Relaxed surfaces of ThPd2Si2 (I4/mmm)

Miller indices refer to the conventional cell with roughly a = 4.2 Å, c = 9.8 Å. A slab's termination, or an adsorbate's site, needn't be the most stable one. Unless it was free, the lattice is the bulk crystal's, which may come from another functional.

A (103) slab (6 Pd, 6 Si and 3 Th atoms), relaxed in RPBE:
15
Lattice="4.2571 0 0 -2.1285 8.1499 0 0 0 22.233" pbc="T T F"
Si -0.001 7.075 8.13
Pd 2.128 1.487 8.151
Th 2.129 4.842 8.562
Si -0.001 2.481 8.766
Pd 2.128 7.968 9.038
Pd 0 6.43 10.541
Si 0 3.882 10.728
Th 2.129 1.479 11.117
Si 2.129 7.226 11.505
Pd 2.128 4.678 11.692
Pd 0.001 3.139 13.195
Si 0.001 0.477 13.467
Th 0 6.265 13.671
Pd 2.129 1.47 14.082
Si 2.129 4.033 14.103

A (103) slab with H added as an adsorbate (1 H, 12 Pd, 12 Si and 6 Th atoms), relaxed in RPBE with the first 16 atoms held:
31
Lattice="2.1285 8.1499 0 -8.5142 0 0 0 0 22.233" pbc="T T F"
Pd -6.386 1.487 6.901
Pd -2.129 1.487 6.901
Si -4.258 7.075 6.88
Si -0.001 7.075 6.88
Th -6.385 4.842 7.312
Th -2.128 4.842 7.312
Si -4.258 2.481 7.516
Si -0.001 2.481 7.516
Pd -6.386 7.968 7.788
Pd -2.129 7.968 7.788
Pd -4.257 6.43 9.291
Pd 0 6.43 9.291
Si -4.257 3.882 9.478
Si 0 3.882 9.478
Th -6.386 1.479 9.867
Th -2.129 1.479 9.867
Si -6.384 7.231 10.254
Si -2.127 7.228 10.254
Pd -6.382 4.692 10.451
Pd -2.126 4.684 10.452
Pd -4.254 3.12 11.963
Pd -0.005 3.131 11.963
Si -4.253 0.473 12.22
Si -0.009 0.487 12.207
Th -4.251 6.277 12.412
Th -0.004 6.28 12.415
Pd -2.129 1.469 12.833
Si -6.386 3.922 12.775
Pd -6.389 1.417 12.881
Si -2.132 4.054 12.868
H -6.384 5.407 13.559

A (103) slab with H added as an adsorbate (1 H, 12 Pd, 12 Si and 6 Th atoms), relaxed in RPBE with the first 16 atoms held:
31
Lattice="2.1285 8.1499 0 -8.5142 0 0 0 0 22.233" pbc="T T F"
Pd -6.386 1.487 6.901
Pd -2.129 1.487 6.901
Si -4.258 7.075 6.88
Si -0.001 7.075 6.88
Th -6.385 4.842 7.312
Th -2.128 4.842 7.312
Si -4.258 2.481 7.516
Si -0.001 2.481 7.516
Pd -6.386 7.968 7.788
Pd -2.129 7.968 7.788
Pd -4.257 6.43 9.291
Pd 0 6.43 9.291
Si -4.257 3.882 9.478
Si 0 3.882 9.478
Th -6.386 1.479 9.867
Th -2.129 1.479 9.867
Si -2.128 7.208 10.26
Si -6.384 7.256 10.25
Pd -6.378 4.691 10.445
Pd -2.134 4.656 10.47
Pd -4.249 3.149 11.939
Pd -0.005 3.16 11.957
Si -4.251 0.458 12.22
Si -0.002 0.509 12.249
Th -4.291 6.28 12.434
Th 0.035 6.29 12.433
Pd -6.375 1.464 12.799
Pd -2.134 1.49 12.813
Si -6.388 3.999 12.836
Si -2.124 4.069 12.886
H -6.388 7.21 13.229

A (103) slab with CO added as an adsorbate (1 C, 1 O, 12 Pd, 12 Si and 6 Th atoms), relaxed in RPBE with the first 16 atoms held:
32
Lattice="2.1285 8.1499 0 -8.5142 0 0 0 0 22.233" pbc="T T F"
Pd -6.386 1.487 6.901
Pd -2.129 1.487 6.901
Si -4.258 7.075 6.88
Si -0.001 7.075 6.88
Th -6.385 4.842 7.312
Th -2.128 4.842 7.312
Si -4.258 2.481 7.516
Si -0.001 2.481 7.516
Pd -6.386 7.968 7.788
Pd -2.129 7.968 7.788
Pd -4.257 6.43 9.291
Pd 0 6.43 9.291
Si -4.257 3.882 9.478
Si 0 3.882 9.478
Th -6.386 1.479 9.867
Th -2.129 1.479 9.867
Si -6.386 7.23 10.237
Si -2.126 7.226 10.255
Pd -6.386 4.681 10.44
Pd -2.12 4.691 10.443
Pd -4.224 3.099 11.908
Pd 0.009 3.132 11.924
Si -0.014 0.567 12.102
Si -4.228 0.488 12.195
Th -4.303 6.266 12.61
Th 0.056 6.273 12.552
Pd -6.377 1.408 12.836
Si -6.368 3.89 12.812
Si -2.119 3.996 12.839
Pd -2.117 1.468 12.872
C -6.446 5.503 13.802
O -5.503 6.056 14.559
